Relaxed surfaces of SmPdIn (P-62m)

Miller indices refer to the conventional cell with roughly a = 7.7 Å, c = 3.9 Å. A slab's termination, or an adsorbate's site, needn't be the most stable one. Unless it was free, the lattice is the bulk crystal's, which may come from another functional.

A (11-21) slab (12 In, 12 Pd and 12 Sm atoms), relaxed in r2SCAN with the first 18 atoms held:
36
Lattice="8.6761 0 0 -1.7201 8.5039 0 0 0 25.0731" pbc="T T F"
Pd 1.745 2.134 10.477
In 6.942 8.487 10.509
Sm 4.912 6.005 10.971
In 4.391 2.655 11.147
In 1.731 4.83 11.147
Sm 7.579 3.009 11.603
Sm 1.446 8.025 11.603
Pd 6.083 0.366 11.85
Pd -0.847 6.035 11.85
Pd 3.491 4.267 13.223
In 1.731 2.117 13.255
Sm 6.657 8.138 13.717
In 6.137 4.788 13.894
In 3.477 6.964 13.894
Sm 4.912 1.655 14.35
Sm 0.649 5.142 14.35
Pd 7.829 2.5 14.597
Pd 0.898 8.169 14.597
In 5.149 6.295 7.736
Pd 6.837 8.358 7.865
In 2.55 0.468 8.295
In -0.046 2.592 8.295
Sm 3.136 3.834 8.357
Sm 5.81 0.795 8.887
Sm -0.372 5.852 8.887
Pd 6.046 3.86 9.066
Pd 2.585 6.692 9.066
Pd 5.239 6.405 15.957
In 3.491 4.267 16.163
Sm 1.49 1.822 16.368
In 7.057 0.532 16.754
In -0.878 7.023 16.754
Sm 6.693 3.853 16.933
Sm 2.45 7.324 16.933
Pd 4.563 1.796 17.101
Pd 0.856 4.829 17.101

A (20-21) slab (30 In, 30 Pd and 30 Sm atoms), relaxed in r2SCAN with the first 28 atoms held:
90
Lattice="10.9865 0 0 -5.4733 14.5111 0 0 0 28.171" pbc="T T F"
Sm 7.758 1.227 12
Pd -1.358 3.632 11.967
Sm 5.021 8.482 12
Pd -4.095 10.887 11.967
In 2.098 6.959 12.814
In -0.638 14.214 12.814
Sm -1.102 6.173 13.628
Sm -3.839 13.428 13.628
Pd 6.892 6.743 13.662
Pd 4.155 13.999 13.662
In 2.735 2.092 14.115
Pd 5.513 2.079 14.085
In 7.592 3.924 14.056
Sm 4.391 5.055 14.085
In -0.002 9.347 14.115
Pd 2.777 9.335 14.085
In 4.855 11.179 14.056
Sm 1.654 12.31 14.085
Sm -0.472 2.266 14.543
Pd 1.398 4.671 14.509
Sm -3.209 9.522 14.543
Pd -1.338 11.927 14.509
In 7.592 0.743 15.357
In 4.855 7.999 15.357
Pd 1.398 0.527 16.204
Sm 1.654 7.212 16.17
Pd -1.338 7.783 16.204
Sm -1.082 14.468 16.17
In 7.354 4.968 7.961
Sm 4.265 4.023 8.694
Sm 1.616 11.264 8.717
Pd 1.336 4.429 8.823
In 5.383 7.181 8.828
Pd -1.35 11.747 8.832
In 1.999 1.662 8.931
In -0.707 8.986 8.905
In 2.64 14.469 8.895
Sm 9.756 2.858 9.106
Pd 8.118 7.292 9.099
Sm 7.057 10.123 9.131
Pd 5.309 14.498 9.164
Pd 6.816 2.538 9.382
Sm 4.978 0.129 9.529
Sm 2.199 7.37 9.515
Pd 4.07 9.655 9.531
In -0.72 5.904 10.106
In -3.428 13.195 10.122
Pd 4.085 5.678 11.085
Sm 4.361 12.38 11.059
Pd 1.371 12.92 11.082
Sm 7.09 5.127 11.178
In 4.825 2.832 11.535
Pd 0.014 8.22 11.538
Pd 2.755 0.995 11.566
In 0.001 1.055 11.622
Sm 1.623 3.998 11.573
In -2.73 8.318 11.618
In 2.066 10.099 11.559
Sm -1.115 11.264 11.58
In -0.664 4.952 16.549
In 5.539 3.092 16.636
Pd 8.318 3.079 16.623
Sm 7.165 6.093 16.601
Pd 5.569 10.332 16.61
In 2.799 10.384 16.612
In -3.399 12.208 16.55
Sm 4.428 13.351 16.59
Sm 2.314 3.323 16.999
Pd 4.208 5.719 17.079
Sm -0.421 10.578 17.108
Pd 1.468 12.962 17.098
In -3.344 9.086 18.047
In -0.605 1.802 18.07
Sm 4.502 8.232 18.647
Pd 1.604 8.727 18.648
Sm 7.209 0.978 18.653
Pd 4.221 1.558 18.788
Sm -0.933 7.103 19.035
Pd -2.553 11.548 19.011
Pd 0.138 4.263 19.062
Sm -3.685 14.371 19.069
In 5.662 11.352 19.237
In 8.392 4.11 19.263
In 2.253 5.996 19.348
In -0.522 13.284 19.267
Pd 4.29 13.828 19.335
Pd 7.086 6.644 19.353
Sm 5.168 4.357 19.473
Sm 2.375 11.556 19.458
In 2.233 3.029 20.221

A (10-11) slab (12 In, 12 Pd and 12 Sm atoms), relaxed in r2SCAN with the first 14 atoms held:
36
Lattice="7.7545 0 0 3.8772 7.7615 0 0 0 28.625" pbc="T T F"
In 10.64 7.25 11.958
Pd 7.754 6.8 12.219
Sm 4.575 1.951 12.78
Pd 7.754 1.951 12.78
Pd 3.877 4.863 13.342
In 6.763 4.413 13.602
Sm 5.467 7.33 14.161
In 1.984 2.926 14.464
Sm 9.344 6.285 14.767
In 6.763 1.44 15.325
Pd 3.877 0.99 15.586
Sm 4.575 3.902 16.147
Pd 7.754 3.902 16.147
Pd 3.877 6.814 16.709
In 5.895 6.649 7.937
Sm 1.562 2.339 8.245
In 3.011 5.321 8.628
Pd 7.926 4.878 8.903
Pd 7.743 0.047 9.4
Sm 8.557 7.731 9.455
Pd 3.802 2.848 9.982
In 6.672 2.528 10.062
Sm 5.445 5.337 10.875
In 1.988 0.92 11.107
Sm 9.301 4.3 11.419
In 6.771 6.375 16.932
Sm 1.571 1.564 17.462
In 9.745 4.922 17.808
Sm 5.473 0.463 18.165
In 6.628 3.372 18.789
Pd 3.781 2.984 18.972
Sm 4.658 5.882 19.394
Pd 7.741 5.859 19.461
Pd 7.969 1.1 19.883
In 2.937 0.495 20.292
Sm 9.24 3.501 20.602

A (10-10) slab (6 In, 6 Pd and 6 Sm atoms), relaxed in r2SCAN with the first 7 atoms held:
18
Lattice="3.8914 0 0 0 7.7545 0 0 0 27.173" pbc="T T F"
Sm 0 2.287 11.692
Pd 1.946 0 12.207
In 1.946 4.869 12.727
In 1.946 1.893 14.446
Pd 0 3.877 14.446
Sm 0 7.057 14.446
In 1.946 4.869 16.164
In 1.946 5.754 7.562
Sm 0 3.102 7.886
Pd 0 7.615 7.905
In 1.946 0.942 9.448
Pd 1.946 3.853 9.878
Sm 0 6.147 10.471
Pd 1.946 7.696 16.706
Sm 0 2.292 17.156
Sm 0 6.112 18.382
Pd 1.946 3.735 18.739
In 1.946 1.015 19.478
